Relaxed structures from a DFT study of interstitial H in amorphous In-Zn oxide (In:Zn = 1:5)

They can include metastable forms and reference structures, such as a clean host or a free molecule. Learned potentials proposed many of the starting structures, and made any amorphous part.

A periodic cell (HIn12O78Zn60, charge -1), relaxed in HSE06:
151
Lattice="12.3083 0 0 0 12.3083 0 0 0 12.3083" pbc="T T T"
O 1.569 9.759 0.032
H 9.927 11.793 0.026
O 2.782 5.06 0.097
O 10.692 9.497 0.064
Zn 6.438 0.096 0.248
O 0.455 0.324 0.208
Zn 7.368 6.305 0.213
O 9.697 5.671 0.336
Zn 8.842 10.265 0.278
Zn 6.285 2.993 0.47
Zn 9.299 1.98 0.733
O 0.275 6.901 0.94
O 3.219 8.078 1.045
Zn 11.196 11.873 1.082
O 3.076 1.508 1.18
Zn 3.185 10.075 1.161
O 4.894 3.998 1.334
O 4.901 10.914 1.277
Zn 3.018 3.466 1.441
In 0.182 8.941 1.356
O 7.842 2.914 1.639
In 2.221 6.325 1.688
Zn 1.447 0.557 1.849
Zn 5.004 7.659 1.776
Zn 8.634 4.602 1.892
O 10.223 0.962 2.137
In 11.151 5.942 2.077
O 6.199 0.742 2.151
O 9.912 7.723 2.159
O 8.399 10.588 2.165
O 7.281 5.926 2.278
Zn 6.46 10.529 2.4
O 11.68 10.499 2.393
O 1.753 4.457 2.504
In 4.265 0.234 2.554
O 2.518 11.321 2.585
O 10.273 4.184 2.83
Zn 5.538 4.945 2.885
O 6.272 8.593 2.888
O 4.129 6.329 2.985
Zn 8.007 7.599 2.977
Zn 9.91 9.503 3.044
Zn 6.983 2.16 3.237
Zn 11.165 2.293 3.163
O 1.344 8.303 3.225
Zn 9.024 12.156 3.171
O 0.422 1.007 3.472
O 12.001 5.803 4.016
Zn 2.126 9.99 3.968
Zn 11.932 11.515 4.056
O 5.863 3.482 4.19
Zn 1.36 4.593 4.34
O 8.137 1.059 4.383
Zn 3.198 7.233 4.37
O 10.108 11.017 4.416
O 5.81 11.105 4.411
O 8.736 8.434 4.611
Zn 5.647 9.132 4.632
O 3.673 0.891 4.664
Zn 0.416 7.424 4.726
Zn 10.569 4.686 4.772
O 3.609 9.045 4.847
O 10.893 2.741 5.044
In 1.644 0.991 5.226
O 1.175 11.195 5.254
O 2.048 6.137 5.425
Zn 4.673 2.427 5.476
O 1.548 3.072 5.505
Zn 7.184 12.104 5.47
Zn 9.26 1.973 5.662
Zn 4.592 11.816 5.785
Zn 6.416 4.312 5.887
Zn 8.426 7.088 5.917
O 11.758 8.629 5.861
In 9.778 9.745 6.024
O 9.932 5.768 6.21
O 8.03 3.329 6.425
O 5.831 1.069 6.472
Zn 12.215 2.74 6.486
O 5.743 8.644 6.497
O 7.093 5.93 6.567
O 4.532 3.972 6.695
O 8.039 10.892 6.714
Zn 3.777 8.943 6.799
Zn 0.526 10.042 6.795
Zn 2.955 5.161 6.874
Zn 10.973 7.257 7.065
O 11.134 10.986 7.237
O 0.9 1.154 7.38
O 9.265 8.196 7.445
O 9.255 1.195 7.456
Zn 5.8 6.966 7.461
Zn 6.507 10.042 7.582
O 4.593 11.01 7.606
Zn 7.324 1.887 7.661
O 11.07 3.655 7.733
In 9.043 4.554 7.733
O 3.708 6.949 7.681
O 2.162 9.447 7.783
Zn 9.403 11.68 7.961
O 0.147 6.756 8.101
Zn 1.866 7.595 8.321
Zn 5.058 0.502 8.358
O 1.911 4.24 8.361
Zn 0.06 4.857 8.379
Zn 12.214 12.114 8.522
Zn 1.976 2.249 8.609
Zn 4.661 3.612 8.679
Zn 10.365 2.13 8.751
O 6.557 3.354 8.918
O 3.842 1.83 9.014
O 6.838 0.479 9.11
Zn 3.287 10.411 9.189
O 7.102 9.458 9.315
O 8.924 5.747 9.424
O 6.32 6.865 9.357
In 8.552 7.825 9.409
Zn 4.302 6.877 9.612
O 9.074 3.181 9.699
O 0.292 10.657 9.72
Zn 6.994 5.059 9.81
O 9.484 11.084 9.804
O 11.422 1.045 9.89
Zn 7.535 11.265 10.033
O 4.134 4.972 10.053
Zn 12.143 6.963 10.15
O 10.556 7.955 10.24
O 4.126 8.827 10.245
Zn 7.232 2.104 10.32
O 1.829 7.023 10.263
O 12.105 4.989 10.386
Zn 11.001 9.867 10.381
In 2.012 4.76 10.525
O 3.021 11.758 10.549
O 1.79 2.554 10.718
Zn 9.882 0.375 10.881
In 10.133 4.432 10.99
In 6.109 8.78 11.086
In 3.511 1.352 11.189
Zn 1.227 11.333 11.231
Zn 0.044 1.974 11.442
Zn 2.634 8.302 11.479
O 5.517 1.604 11.616
O 8.065 7.941 11.581
O 8.204 1.064 11.669
O 6.816 4.622 11.679
O 7.049 10.636 11.837
Zn 4.788 5.211 11.986
O 10.817 2.858 12.187
O 5.537 7.113 12.29
Zn 9.921 7.67 12.256

A periodic cell (HIn12O78Zn60, charge -1), relaxed in r2SCAN:
151
Lattice="12.3083 0 0 0 12.3083 0 0 0 12.3083" pbc="T T T"
O 5.718 6.912 -0.001
O 2.954 4.848 0.057
Zn 7.587 6.127 0.113
O 1.589 9.681 0.061
O 0.463 0.275 0.186
Zn 9.587 8.583 0.155
Zn 8.351 11.37 0.272
O 9.546 5.49 0.386
O 0.572 6.696 0.714
Zn 9.357 1.971 0.871
O 3.059 1.455 1.035
Zn 6.116 2.372 0.95
O 3.311 8.002 1.032
Zn 11.212 11.764 1.058
Zn 3.156 9.959 1.301
O 5.022 3.902 1.353
O 4.881 10.869 1.354
Zn 3.148 3.323 1.479
In 0.364 8.701 1.494
In 2.394 6.114 1.611
In 11.252 5.838 1.725
Zn 5.073 7.471 1.723
O 10.696 7.92 1.729
O 8.347 9.163 1.665
Zn 1.528 0.547 1.811
O 7.868 2.758 1.871
Zn 8.625 4.492 1.945
Zn 6.61 10.061 1.867
O 7.661 11.757 2.131
H 6.935 0.165 2.175
O 10.269 0.82 2.185
O 11.809 10.403 2.348
O 7.357 5.889 2.39
O 5.864 1.184 2.53
O 1.832 4.282 2.478
O 10.412 4.083 2.661
O 2.541 11.281 2.665
Zn 9.949 9.484 2.837
Zn 5.629 4.887 2.895
Zn 7.816 7.692 2.89
O 4.142 6.217 2.985
O 6.013 8.564 3.006
In 4.373 12.245 2.999
Zn 11.257 2.279 3.086
O 1.49 8.273 3.261
O 0.467 1.022 3.413
Zn 8.948 0.17 3.482
Zn 7.137 2.173 3.626
O 12.051 5.838 3.751
Zn 11.912 11.54 3.928
Zn 2.035 10.009 4.087
O 10.04 11.031 4.216
O 5.904 3.551 4.317
Zn 1.367 4.619 4.259
Zn 3.173 7.262 4.262
O 8.904 8.437 4.403
Zn 10.657 4.694 4.533
O 5.607 11.282 4.585
Zn 0.397 7.385 4.653
Zn 5.484 9.32 4.652
O 3.601 0.921 4.923
O 3.518 9.05 4.925
O 10.765 2.729 4.983
In 1.549 1.062 5.263
O 1.072 11.252 5.258
Zn 7.17 0.028 5.375
Zn 9.037 1.964 5.438
O 1.994 6.165 5.357
Zn 4.669 2.481 5.523
O 1.435 3.165 5.499
Zn 8.524 7.135 5.681
O 11.835 8.696 5.76
O 10.062 5.867 5.929
In 9.816 9.798 5.903
Zn 6.338 4.444 5.994
Zn 4.538 11.936 6.106
Zn 12.089 2.878 6.423
O 7.997 3.401 6.35
O 5.898 1.163 6.538
O 5.695 8.725 6.518
O 8.027 10.978 6.546
O 7.27 6.023 6.576
O 4.475 4.056 6.71
Zn 3.691 8.762 6.834
Zn 0.55 10.093 6.82
Zn 2.849 5.226 6.862
Zn 11.083 7.293 6.909
O 11.125 10.999 7.205
O 0.815 1.259 7.338
O 9.262 1.296 7.28
O 9.35 8.19 7.336
In 9.053 4.791 7.437
Zn 6.556 10.147 7.537
Zn 6.17 7.238 7.556
O 11.005 3.858 7.689
O 3.483 6.973 7.697
Zn 7.395 1.983 7.751
O 4.713 11.102 7.845
Zn 9.384 11.783 7.801
O 2.17 9.534 7.851
O 12.282 6.931 8.294
O 1.793 4.334 8.356
Zn 1.728 7.696 8.432
Zn 5.142 0.626 8.535
Zn 10.349 2.271 8.548
Zn 12.275 5.02 8.497
Zn 12.217 12.207 8.476
Zn 1.883 2.357 8.558
Zn 4.657 3.634 8.649
O 6.554 3.359 8.909
O 3.764 1.861 9.015
O 6.919 0.566 9.219
O 7.288 9.352 9.159
O 9.031 5.684 9.325
Zn 3.432 10.372 9.251
O 6.232 6.776 9.371
In 8.957 7.879 9.402
Zn 4.218 6.762 9.494
O 11.451 1.222 9.736
O 9.457 11.397 9.669
Zn 7.077 5.041 9.767
O 0.368 10.859 9.762
O 9.062 2.83 9.928
Zn 7.541 11.187 9.929
O 4.118 4.899 10.03
O 4.174 8.739 10.216
O 1.82 7.01 10.322
Zn 10.952 10.331 10.426
O 12.019 5.075 10.492
Zn 12.121 7.068 10.508
Zn 9.729 0.864 10.579
Zn 7.135 2.172 10.569
O 1.674 2.588 10.63
In 1.98 4.785 10.554
O 10.715 8.352 10.571
O 3.377 11.675 10.816
In 6.22 8.499 10.893
In 10.065 4.333 11.01
In 3.396 1.514 11.192
Zn 1.389 11.297 11.302
Zn 0.015 1.904 11.426
O 8.166 7.757 11.364
Zn 2.719 8.256 11.495
O 5.467 1.419 11.644
O 6.952 4.401 11.582
O 6.712 10.549 11.62
O 8.337 0.903 11.87
Zn 4.995 4.962 11.925
Zn 5.206 11.752 11.929
O 10.849 2.801 12.25
O 10.115 10.609 12.251

A periodic cell (HIn12O78Zn60, charge -1), relaxed in HSE06:
151
Lattice="12.3083 0 0 0 12.3083 0 0 0 12.3083" pbc="T T T"
O 2.941 4.856 0.049
Zn 7.575 6.142 0.121
Zn 9.589 8.585 0.15
O 1.576 9.676 0.075
O 0.464 0.271 0.185
Zn 8.363 11.371 0.271
O 9.568 5.492 0.383
O 0.586 6.688 0.775
Zn 9.353 1.964 0.871
O 3.035 1.475 0.993
Zn 6.096 2.371 0.957
O 3.288 8.003 1.047
Zn 11.224 11.747 1.054
Zn 3.151 9.965 1.301
O 5.015 3.909 1.35
O 4.878 10.867 1.361
Zn 3.143 3.326 1.468
In 0.373 8.689 1.514
In 2.408 6.1 1.612
In 11.254 5.845 1.742
Zn 5.059 7.482 1.719
O 10.708 7.917 1.723
O 8.359 9.165 1.668
Zn 1.538 0.552 1.806
O 7.863 2.763 1.864
Zn 8.627 4.495 1.926
Zn 6.618 10.058 1.853
O 7.657 11.757 2.126
H 6.937 0.158 2.171
O 10.279 0.817 2.178
O 11.818 10.392 2.348
O 7.357 5.9 2.365
O 5.849 1.171 2.527
O 1.857 4.291 2.494
O 10.41 4.104 2.663
O 2.559 11.296 2.672
Zn 9.956 9.469 2.843
Zn 5.628 4.894 2.888
Zn 7.816 7.701 2.897
O 4.141 6.228 2.985
O 6.016 8.57 2.995
In 4.396 12.215 3.022
Zn 11.254 2.282 3.085
O 1.485 8.292 3.283
O 0.473 1.021 3.415
Zn 8.963 0.148 3.463
Zn 7.118 2.181 3.608
O 12.051 5.832 3.77
Zn 11.916 11.539 3.92
Zn 2.044 10.025 4.091
O 10.048 11.017 4.221
O 5.895 3.553 4.313
Zn 1.378 4.626 4.27
Zn 3.163 7.276 4.256
O 8.894 8.429 4.421
Zn 10.643 4.707 4.541
Zn 5.493 9.313 4.649
O 5.611 11.277 4.593
Zn 0.401 7.383 4.657
O 3.598 0.912 4.93
O 3.526 9.06 4.921
O 10.77 2.74 4.974
In 1.554 1.06 5.254
O 1.073 11.258 5.261
Zn 7.171 0.013 5.402
O 2.012 6.172 5.373
Zn 9.058 1.973 5.464
Zn 4.667 2.475 5.522
O 1.437 3.151 5.487
Zn 8.489 7.164 5.739
O 11.825 8.687 5.766
O 10.034 5.881 5.939
In 9.822 9.794 5.901
Zn 6.348 4.424 5.989
Zn 4.545 11.935 6.111
Zn 12.092 2.864 6.414
O 8.008 3.407 6.365
O 5.895 1.159 6.545
O 5.708 8.709 6.506
O 7.226 6.022 6.579
O 8.04 10.961 6.552
O 4.485 4.044 6.72
Zn 3.709 8.809 6.829
Zn 0.543 10.085 6.81
Zn 2.878 5.225 6.865
Zn 11.066 7.301 6.925
O 11.122 10.996 7.202
O 0.822 1.26 7.326
O 9.261 1.3 7.299
O 9.349 8.207 7.349
In 9.045 4.805 7.434
Zn 5.97 7.121 7.513
Zn 6.585 10.086 7.537
O 11.001 3.865 7.665
O 3.6 6.973 7.688
Zn 7.394 1.987 7.761
O 2.173 9.513 7.846
O 4.711 11.083 7.843
Zn 9.386 11.782 7.799
O 0.017 6.913 8.253
O 1.809 4.339 8.356
Zn 1.781 7.671 8.41
Zn 5.146 0.607 8.534
Zn 12.286 5 8.482
Zn 12.203 12.219 8.476
Zn 10.342 2.3 8.555
Zn 1.894 2.357 8.552
Zn 4.663 3.622 8.664
O 6.559 3.364 8.921
O 3.768 1.848 9.018
O 6.917 0.569 9.225
O 7.298 9.37 9.188
O 9.024 5.694 9.303
Zn 3.441 10.368 9.261
O 6.226 6.796 9.366
In 8.912 7.87 9.396
Zn 4.216 6.767 9.559
O 11.451 1.242 9.726
O 9.459 11.419 9.67
Zn 7.078 5.057 9.77
O 0.364 10.868 9.757
O 9.071 2.856 9.944
Zn 7.548 11.199 9.95
O 4.109 4.894 10.037
O 4.165 8.742 10.243
O 1.828 7.003 10.304
Zn 12.103 7.073 10.397
Zn 10.94 10.321 10.402
O 12.016 5.079 10.471
O 10.692 8.346 10.514
Zn 9.728 0.882 10.57
Zn 7.131 2.172 10.566
O 1.682 2.594 10.622
In 1.978 4.78 10.552
O 3.369 11.68 10.818
In 6.221 8.504 10.889
In 10.082 4.333 11.028
In 3.391 1.508 11.179
Zn 1.378 11.287 11.303
Zn 0.021 1.898 11.421
O 8.159 7.758 11.367
Zn 2.695 8.249 11.51
O 5.455 1.423 11.643
O 6.949 4.428 11.586
O 6.708 10.547 11.634
O 8.339 0.901 11.866
Zn 4.996 4.968 11.928
Zn 5.205 11.759 11.943
O 10.85 2.792 12.245
O 10.12 10.601 12.242
O 5.698 6.939 12.298

A periodic cell (In12O78Zn60), relaxed in r2SCAN:
150
Lattice="12.3083 0 0 0 12.3083 0 0 0 12.3083" pbc="T T T"
O 2.96 4.858 0.053
Zn 7.552 6.111 0.076
O 5.722 6.987 0.065
Zn 9.65 8.332 0.124
O 1.466 9.71 0.053
O 0.413 0.259 0.195
Zn 8.514 10.917 0.238
Zn 5.968 11.929 0.156
O 9.516 5.49 0.423
Zn 9.611 1.904 0.491
O 0.529 6.671 0.662
O 3.24 8.085 1.02
O 3.197 1.435 1.081
Zn 6.121 2.448 1.143
Zn 11.151 11.745 1.098
Zn 3.119 10.091 1.172
O 8.037 2.58 1.449
O 5.02 3.971 1.402
O 4.848 10.902 1.396
Zn 3.161 3.347 1.454
In 0.322 8.709 1.497
In 2.388 6.145 1.569
O 8.36 9.084 1.63
O 7.44 11.726 1.623
Zn 1.57 0.607 1.721
In 11.265 5.683 1.712
Zn 4.988 7.585 1.724
O 10.729 7.801 1.71
Zn 8.579 4.328 1.925
O 10.229 0.817 2.087
Zn 6.607 10.145 2.193
O 1.813 4.301 2.438
Zn 8.203 0.893 2.537
O 7.385 5.747 2.496
O 11.463 10.333 2.543
O 2.495 11.312 2.649
O 10.358 3.987 2.704
Zn 7.732 7.579 2.709
In 4.384 0.07 2.93
O 5.862 1.443 2.853
O 4.096 6.274 2.947
Zn 9.905 9.186 2.852
Zn 5.584 4.926 2.982
Zn 11.194 2.175 3.083
O 6.045 8.533 3.057
O 1.421 8.311 3.238
O 0.516 1.011 3.365
O 12.037 5.809 3.707
Zn -0.001 11.463 3.73
Zn 2.217 9.957 4.043
Zn 1.325 4.609 4.221
Zn 3.158 7.139 4.338
O 8.243 1.043 4.445
Zn 10.679 4.622 4.533
O 8.965 8.578 4.453
O 5.567 11.205 4.511
Zn 6.552 2.179 4.559
O 5.489 3.798 4.556
Zn 0.38 7.371 4.617
Zn 5.444 9.251 4.713
O 3.581 1.029 4.893
O 11.151 2.729 5.038
O 3.514 8.915 4.958
O 1.187 11.206 5.226
In 1.532 1.027 5.261
Zn 7.227 11.987 5.312
Zn 3.827 3.007 5.36
O 1.89 6.137 5.372
O 1.718 3.155 5.46
Zn 9.446 2.033 5.584
Zn 8.556 7.084 5.567
O 11.839 8.669 5.771
O 10.066 5.817 5.877
O 8.082 3.398 6.04
Zn 4.613 12.129 6.03
In 9.895 9.651 6.077
Zn 6.186 4.435 6.309
O 6.114 1.114 6.392
O 7.3 6.052 6.532
O 8.153 10.833 6.548
Zn 0.029 2.989 6.622
O 5.678 8.687 6.555
Zn 0.609 10.072 6.771
O 4.23 4.145 6.871
Zn 11.138 7.135 6.865
Zn 3.693 8.711 6.888
O 11.175 11.125 6.94
Zn 2.664 5.309 7.003
O 0.95 1.27 7.352
O 9.311 1.341 7.42
In 8.977 4.723 7.364
O 9.415 8.053 7.359
Zn 6.527 10.153 7.508
Zn 7.433 1.998 7.631
Zn 6.389 7.316 7.645
O 10.957 3.765 7.777
O 3.346 6.995 7.759
O 2.175 9.56 7.839
O 4.761 11.162 7.757
Zn 9.444 11.817 7.765
O 0.012 6.889 8.247
O 6.649 3.707 8.292
O 1.646 4.218 8.372
Zn 12.276 12.224 8.385
Zn 5.273 0.604 8.492
Zn 1.66 7.772 8.544
Zn 2.064 2.28 8.65
Zn 12.148 5.037 8.594
Zn 4.723 3.649 8.694
Zn 10.231 2.277 8.861
O 7.257 9.214 9.049
O 3.97 1.851 9.091
O 7.046 0.547 9.184
Zn 3.446 10.43 9.2
O 9.081 5.637 9.273
Zn 4.243 6.74 9.443
O 6.229 6.713 9.408
In 8.979 7.785 9.395
O 9.549 10.908 9.451
O 0.328 10.799 9.615
Zn 7.138 4.924 9.745
O 11.482 1.119 9.769
Zn 7.617 11.076 9.819
O 8.875 2.975 10.049
O 4.108 4.884 10.03
O 4.171 8.76 10.161
Zn 11.126 9.9 10.266
O 1.862 6.993 10.378
In 2.016 4.706 10.532
O 12.073 5.011 10.558
Zn 10.204 0.013 10.657
Zn 7.457 1.786 10.732
O 1.85 2.481 10.682
O 10.764 8.072 10.664
O 3.111 11.681 10.659
Zn 12.279 6.929 10.94
In 6.203 8.487 10.867
In 10.056 4.413 11.008
In 3.6 1.325 11.228
Zn 1.267 11.314 11.215
O 8.168 7.723 11.33
Zn 0.117 1.945 11.396
Zn 2.761 8.322 11.46
O 6.822 10.468 11.486
O 6.866 4.483 11.561
O 8.719 0.539 11.685
O 5.702 1.404 11.76
Zn 4.981 5.002 11.936
O 10.372 10.505 12.114
O 11.053 2.97 12.213
